Relaxed structures: Ca4Sn2N

Films of Ca4Sn2N with (001) faces were cut to different thicknesses. Each has the bulk's composition, and bare surfaces. Indices refer to the conventional cell of the ordered crystal (I41/amd). The in-plane lattice was held at the bulk's, and all atoms relaxed.

The (001) surface of Ca4Sn2N (I41/amd), 7.2 Å film, relaxed in r2SCAN:
7
Lattice="4.8738 0 0 0 4.8738 0 0 0 17.9197" pbc="T T F"
Ca 0 0 6.608
Sn 2.437 2.437 6.825
N 0 0 8.96
Ca 2.437 0 8.96
Ca 0 2.437 8.96
Sn 2.437 2.437 11.095
Ca 0 0 11.312

The (001) surface of Ca4Sn2N (I41/amd), 7.2 Å film, relaxed in PBEsol:
7
Lattice="4.8306 0 0 0 4.8306 0 0 0 17.9197" pbc="T T F"
Ca 0 0 6.626
Sn 2.415 2.415 6.857
N 0 0 8.96
Ca 2.415 0 8.96
Ca 0 2.415 8.96
Sn 2.415 2.415 11.062
Ca 0 0 11.294

The (001) surface of Ca4Sn2N (I41/amd), 14.3 Å film, relaxed in r2SCAN:
14
Lattice="4.8738 0 0 0 4.8738 0 0 0 25.0805" pbc="T T F"
Ca 0 0 6.434
Sn 2.437 2.437 6.618
Ca 0 2.437 8.813
Ca 2.437 0 8.88
N 0 0 8.961
Ca 0 0 11.257
Sn 2.437 2.437 11.511
Sn 0 2.437 13.57
Ca 2.437 0 13.823
N 2.437 0 16.12
Ca 0 0 16.2
Ca 2.437 2.437 16.268
Sn 0 2.437 18.463
Ca 2.437 0 18.647

The (001) surface of Ca4Sn2N (I41/amd), 14.3 Å film, relaxed in PBEsol:
14
Lattice="4.8306 0 0 0 4.8306 0 0 0 25.0805" pbc="T T F"
Ca 0 0 6.526
Sn 2.415 2.415 6.704
Ca 2.415 0 8.938
Ca 0 2.415 8.883
N 0 0 9
Ca 0 0 11.286
Sn 2.415 2.415 11.505
Sn 0 2.415 13.575
Ca 2.415 0 13.794
Ca 0 0 16.143
N 2.415 0 16.08
Ca 2.415 2.415 16.198
Sn 0 2.415 18.377
Ca 2.415 0 18.554

The (001) surface of Ca4Sn2N (I41/amd), 21.5 Å film, relaxed in r2SCAN:
21
Lattice="4.8738 0 0 0 4.8738 0 0 0 32.2413" pbc="T T F"
Ca 0 0 6.441
Sn 2.437 2.437 6.659
Ca 0 2.437 8.797
Ca 2.437 0 8.882
N 0 0 8.986
Ca 0 0 11.261
Sn 2.437 2.437 11.526
Sn 0 2.437 13.633
Ca 2.437 0 13.756
Ca 0 0 16.072
N 2.437 0 16.121
Ca 2.437 2.437 16.17
Ca 2.437 0 18.485
Sn 0 2.437 18.609
Sn 0 0 20.715
Ca 2.437 2.437 20.981
N 2.437 2.437 23.255
Ca 2.437 0 23.36
Ca 0 2.437 23.444
Sn 0 0 25.582
Ca 2.437 2.437 25.8

The (001) surface of Ca4Sn2N (I41/amd), 21.5 Å film, relaxed in PBEsol:
21
Lattice="4.8306 0 0 0 4.8306 0 0 0 32.2413" pbc="T T F"
Ca 0 0 6.574
Sn 2.415 2.415 6.777
Ca 0 2.415 8.909
Ca 2.415 0 8.978
N 0 0 9.057
Ca 0 0 11.325
Sn 2.415 2.415 11.552
Sn 0 2.415 13.658
Ca 2.415 0 13.778
Ca 0 0 16.081
N 2.415 0 16.121
Ca 2.415 2.415 16.16
Ca 2.415 0 18.463
Sn 0 2.415 18.583
Sn 0 0 20.69
Ca 2.415 2.415 20.916
N 2.415 2.415 23.184
Ca 2.415 0 23.263
Ca 0 2.415 23.332
Sn 0 0 25.464
Ca 2.415 2.415 25.668
